Relaxed surfaces of Li4Sr3La5O12 (Pm)

Miller indices refer to the conventional cell with roughly a = 7.0 Å, b = 3.6 Å, c = 13.6 Å, beta = 90.1°. A slab's termination, or an adsorbate's site, needn't be the most stable one. Unless it was free, the lattice is the bulk crystal's, which may come from another functional.

A (100) slab (10 La, 8 Li, 24 O and 6 Sr atoms), relaxed in r2SCAN+rVV10 with the first 20 atoms held:
48
Lattice="3.5421 0 0 0 13.4548 0 0 0 29.416" pbc="T T F"
O 1.771 2.698 12.118
Li 0 10.275 12.108
O 0 12.18 12.431
La 0 1.193 12.906
La 1.771 7.892 13.004
O 1.771 5.531 13.422
Li 1.771 3.594 13.81
O 0 9.375 13.796
Sr 1.771 11.421 14.068
O 1.771 0.403 14.702
O 0 3.073 14.714
Sr 0 5.551 15.271
Li 0 13.445 15.489
O 1.771 7.618 15.58
O 0 11.5 15.958
La 0 9.057 16.348
La 1.771 2.378 16.455
O 1.771 4.774 16.859
O 0 0.782 17.234
Li 1.771 6.668 17.254
Li 0 13.011 8.025
Sr 0 5.652 8.321
O 1.771 0.215 8.452
O 1.771 7.557 8.744
O 0 11.277 9.225
La 0 8.976 9.55
La 1.771 2.151 9.565
O 1.771 4.766 9.823
Li 1.771 6.617 10.388
La 1.771 12.259 10.404
O 0 0.948 10.562
O 1.771 9.762 11.209
O 0 7.165 11.293
Sr 0 4.663 11.791
La 1.771 12.377 17.579
O 1.771 9.957 18
O 0 7.322 18.103
O 1.771 2.491 18.834
Sr 0 4.769 18.933
Li 0 10.288 18.938
O 0 12.149 19.342
La 1.771 7.926 19.836
La 0 1.556 19.982
O 1.771 5.808 20.212
O 0 9.468 20.634
Sr 1.771 11.233 21.013
O 0 3.356 21.055
Li 1.771 4.185 21.346

A (011) slab (15 La, 12 Li, 36 O and 9 Sr atoms), relaxed in r2SCAN+rVV10 with the first 28 atoms held:
72
Lattice="6.8824 0 0 -0.0016 13.9133 0 0 0 26.146" pbc="T T F"
La 2.022 1.553 11.245
Sr 6.67 8.546 11.255
Sr 5.468 2.419 11.473
Sr 3.226 9.383 11.475
O 2.606 3.892 11.861
O 6.113 10.942 11.886
La 4.404 5.831 12.372
O 0.097 6.096 12.441
La 4.304 12.76 12.364
O 1.751 13.158 12.469
Li 0.007 0.01 12.671
Li 1.771 7.015 12.683
O 3.831 1.233 12.993
O 4.822 8.114 12.973
O 0.475 1.891 13.166
O 1.375 8.847 13.166
Li 3.508 3.076 13.478
Li 5.209 9.987 13.466
O 5.195 3.946 13.707
O 3.517 10.854 13.694
La 0.865 4.254 13.788
La 0.972 11.164 13.776
O 2.672 6.023 14.254
O 6.101 13.073 14.278
La 2.022 0.651 14.671
Sr 6.67 7.645 14.68
Sr 5.468 1.517 14.899
Sr 3.226 8.481 14.901
Sr 6.463 9.541 7.935
La 2.33 2.642 7.972
O 2.714 4.685 8.622
O 5.917 11.791 8.683
La 4.273 13.453 8.929
La 4.513 6.653 8.958
O -0.001 7.066 9.038
O 1.861 0.142 9.123
Li 0.131 0.954 9.208
Li 1.681 7.992 9.313
O 3.789 2.056 9.639
O 4.781 8.893 9.567
O 0.7 2.741 9.666
O 1.222 9.775 9.699
Li 4.981 10.791 9.969
Li 3.67 3.959 10.073
La 0.878 5.224 10.196
La 0.877 12.06 10.171
O 5.239 4.942 10.332
O 3.485 11.889 10.368
O 5.981 0.086 10.748
O 2.69 6.964 10.72
O 2.556 2.958 15.315
O 6.155 10.018 15.357
O 0.043 5.084 15.807
O 1.781 12.091 15.755
La 4.348 4.909 15.975
La 4.367 11.812 15.983
Li 0.213 13.074 16.121
Li 1.523 6.173 16.201
O 3.938 0.314 16.319
O 0.516 1.099 16.444
O 4.667 7.24 16.439
O 1.324 8.108 16.585
Li 3.598 2.112 16.812
Li 5.113 9.028 16.816
O 5.291 2.944 17.105
O 3.432 9.95 17.112
La 0.791 3.466 17.195
La 1.028 10.411 17.177
O 2.482 5.172 17.46
O 6.185 12.176 17.46
Sr 5.681 0.508 18.128
Sr 3.01 7.447 18.167
